Relaxed crystal structures

KAlSi2O6 (P1), relaxed in r2SCAN:
{"group": "P1", "cell": {"a": 8.771, "b": 5.094, "c": 7.415, "alpha": 90.26, "beta": 112.6, "gamma": 89.75}, "sites": [["K", "1a", 0.35, 0.365, 0.32], ["K", "1a", 0.6681, 0.8632, 0.7125], ["Al", "1a", 0.1108, 0.8667, 0.1099], ["Al", "1a", 0.6266, 0.3872, 0.081], ["Si", "1a", 0.9096, 0.3679, 0.9319], ["Si", "1a", 0.1239, 0.9268, 0.5387], ["Si", "1a", 0.9065, 0.4294, 0.5128], ["Si", "1a", 0.3978, 0.8851, 0.9635], ["O", "1a", 0.283, 0.7624, 0.0673], ["O", "1a", 0.7481, 0.2622, 0.9616], ["O", "1a", 0.0709, 0.1938, 0.0442], ["O", "1a", 0.94, 0.6732, 0.9902], ["O", "1a", 0.1822, 0.8418, 0.3658], ["O", "1a", 0.8549, 0.3413, 0.6929], ["O", "1a", 0.0018, 0.7104, 0.5724], ["O", "1a", 1.03, 1.2099, 0.4832], ["O", "1a", 0.2882, 0.9641, 0.7344], ["O", "1a", 0.7383, 0.4609, 0.3271], ["O", "1a", 0.5315, 0.6713, 0.9558], ["O", "1a", 0.4826, 0.1502, 0.0773]]}

K2Si4O9 (C2), relaxed in r2SCAN:
{"group": "C2", "cell": {"a": 12.756, "b": 4.988, "c": 7.888, "beta": 106.53}, "sites": [["K", "4c", 0.1285, 0.06, 0.4233], ["Si", "4c", 0.8927, 0.0003, 0.0607], ["Si", "4c", 0.8384, 0.5076, 0.2391], ["O", "2a", 0, 0.0764, 0], ["O", "4c", 0.8845, 0.2038, 0.2167], ["O", "4c", 0.9092, 0.7044, 0.1458], ["O", "4c", 0.7112, 0.5207, 0.1104], ["O", "4c", 0.8418, 0.5679, 0.4347]]}

KAlSi2O6 (P21), relaxed in r2SCAN:
{"group": "P2_1", "cell": {"a": 7.691, "b": 5.148, "c": 7.562, "beta": 92.59}, "sites": [["K", "2a", 0.3837, 0.76, 0.165], ["Al", "2a", 0.279, 0.2434, 0.4247], ["Si", "2a", 0.6666, 0.2384, 0.3491], ["Si", "2a", -0.0237, 0.2948, 0.1198], ["O", "2a", 0.304, 0.4338, 0.6126], ["O", "2a", 0.274, 0.9163, 0.4836], ["O", "2a", 0.4623, 0.2842, 0.2906], ["O", "2a", 0.1105, 0.3443, 0.2813], ["O", "2a", 0.773, 0.3167, 0.1721], ["O", "2a", -0.0037, 0.5061, 0.9624]]}

KAlSi2O6 (P21), relaxed in PBEsol:
{"group": "P2_1", "cell": {"a": 7.72, "b": 5.162, "c": 7.556, "beta": 92.8}, "sites": [["K", "2a", 0.3833, 0.76, 0.1672], ["Al", "2a", 0.28, 0.243, 0.4248], ["Si", "2a", 0.665, 0.2377, 0.348], ["Si", "2a", -0.0241, 0.2931, 0.1201], ["O", "2a", 0.3072, 0.4321, 0.6141], ["O", "2a", 0.2751, 0.9151, 0.4832], ["O", "2a", 0.4607, 0.2851, 0.2872], ["O", "2a", 0.1094, 0.3453, 0.2832], ["O", "2a", 0.7716, 0.3147, 0.17], ["O", "2a", -0.0047, 0.5033, 0.961]]}

KAlSi2O6 (C2), relaxed in r2SCAN:
{"group": "I2", "cell": {"a": 15.779, "b": 7.477, "c": 5.265, "beta": 89.83}, "sites": [["K", "4c", 0.1677, 0.75, 0.0015], ["Al", "4c", 0.3365, 0, -0.0166], ["Si", "2a", 0, 0.01, 0], ["Si", "2b", 0, 0.763, 0.5], ["Si", "4c", 0.1657, 0.2516, 0.0132], ["O", "4c", 0.0838, 0.1205, 0.0647], ["O", "4c", 0.2441, 0.1258, 0.9292], ["O", "4c", 0.4163, 0.1502, 0.0622], ["O", "4c", 0.9797, 0.8843, 0.2464], ["O", "4c", 0.3123, 0.8531, 0.2256], ["O", "4c", 0.6413, 0.8957, 0.3004]]}
